Relaxed structures: Im-3m Na(110) on R32 Ni3S2(01-12)

2 cells of Na(110) on 1 of Ni3S2(01-12), with [001] along [01-1-1]; the film is strained by −3.9% and −4.3% in the plane and +3.2% along its normal. The learned potential PET-MAD placed the film on the substrate, for up to three pairs of terminations. DFT then relaxed up to 6 Å on each side of the interface, with the rest of the substrate held and the rest of the film rigid, and the same atoms of each slab alone.

The interface (Na8Ni15S10), relaxed in r2SCAN+rVV10:
33
Lattice="4.0214 0 0 0 5.6594 0 0 0 38.4" pbc="T T F"
S 1.056 0.075 6.645
Ni 3.062 5.271 7.305
Ni 0.332 1.447 8.178
Ni 1.132 4.856 8.726
S 3.146 5.641 9.442
S 1.162 2.838 9.505
Ni 3.137 2.088 10.171
Ni 0.109 4.27 10.884
Ni 1.138 2.113 11.621
S 1.089 0 12.344
S 3.128 2.83 12.305
Ni 3.083 4.937 13.024
Ni 0.078 1.444 13.753
Ni 1.094 4.937 14.482
S 3.089 0 15.162
S 1.044 2.83 15.184
Ni 3.046 2.116 15.883
Ni 0.047 4.279 16.627
Ni 1.051 2.09 17.306
S 2.993 2.871 18.02
S 1.053 5.652 18.045
Ni 3.031 4.907 18.79
Ni 3.899 1.483 19.291
Ni 1.109 5.309 20.249
S 3.127 0.219 20.931
Na 2.601 3.048 21.205
Na 1.02 0.296 23.017
Na 0.945 3.198 25.45
Na 2.976 0.384 26.008
Na 0.96 0.431 28.837
Na 2.971 3.261 28.837
Na 2.974 0.435 31.805
Na 0.963 3.265 31.805

The strained slab of Im-3m Na(110) alone (Na8), relaxed in r2SCAN+rVV10:
8
Lattice="4.0214 0 0 0 5.6594 0 0 0 22.4" pbc="T T F"
Na 0.957 0.454 6.634
Na 2.968 3.284 6.634
Na 2.966 0.452 9.684
Na 0.955 3.282 9.684
Na 0.955 0.445 12.7
Na 2.966 3.275 12.7
Na 2.97 0.449 15.668
Na 0.959 3.279 15.668

The interface (Na8Ni15S10), relaxed in r2SCAN+rVV10:
33
Lattice="4.0214 0 0 0 5.6594 0 0 0 38.4" pbc="T T F"
Ni 0.736 4.195 7.383
Ni 1.467 2.078 8.037
S 3.426 2.827 8.236
S 1.297 0.076 8.607
Ni 3.246 4.909 9.187
Ni 0.137 1.45 9.945
Ni 1.218 4.935 10.663
S 3.201 0 11.343
S 1.125 2.824 11.393
Ni 3.123 2.106 12.074
Ni 0.117 4.274 12.795
Ni 1.133 2.108 13.524
S 1.089 0 14.243
S 3.128 2.83 14.204
Ni 3.083 4.937 14.923
Ni 0.059 1.442 15.679
Ni 1.11 4.924 16.356
S 1.042 2.809 17.087
S 3.077 5.655 17.061
Ni 3.018 2.086 17.862
Ni 0.113 4.3 18.447
Ni 0.964 2.196 19.342
Ni 2.276 5.468 19.32
S 2.791 3.28 19.849
S 0.376 0.325 20.208
Na 0.685 3.873 21.841
Na 2.496 1.171 21.925
Na 0.559 1.03 25.026
Na 2.592 3.854 25.005
Na 2.578 1.021 28.077
Na 0.567 3.851 28.077
Na 0.571 1.025 31.045
Na 2.581 3.855 31.045

The interface (Na8Ni15S10), relaxed in r2SCAN+rVV10:
33
Lattice="4.0214 0 0 0 5.6594 0 0 0 38.4" pbc="T T F"
Ni 1.549 2.153 7.35
S 3.522 2.856 7.54
S 1.251 0.067 7.783
Ni 3.273 4.9 8.321
Ni 0.142 1.425 9.171
Ni 1.231 4.926 9.838
S 3.207 5.646 10.544
S 1.131 2.82 10.617
Ni 3.127 2.097 11.293
Ni 0.137 4.273 11.996
Ni 1.133 2.108 12.737
S 3.128 2.83 13.417
S 1.089 0 13.456
Ni 3.083 4.937 14.136
Ni 0.078 1.444 14.865
Ni 1.094 4.942 15.591
S 3.086 0.007 16.277
S 1.042 2.837 16.302
Ni 3.034 2.105 16.988
Ni 0.036 4.264 17.707
Ni 1.038 2.091 18.43
S 2.932 2.951 19.111
S 0.884 5.646 19.328
Ni 2.853 4.991 19.72
Ni 3.666 1.429 20.29
Na 0.748 3.687 21.407
Na 1.872 0.784 22.265
Na 2.195 3.615 24.921
Na 0.083 0.792 25.215
Na 2.13 0.816 28.135
Na 0.12 3.646 28.135
Na 0.123 0.821 31.103
Na 2.134 3.65 31.103
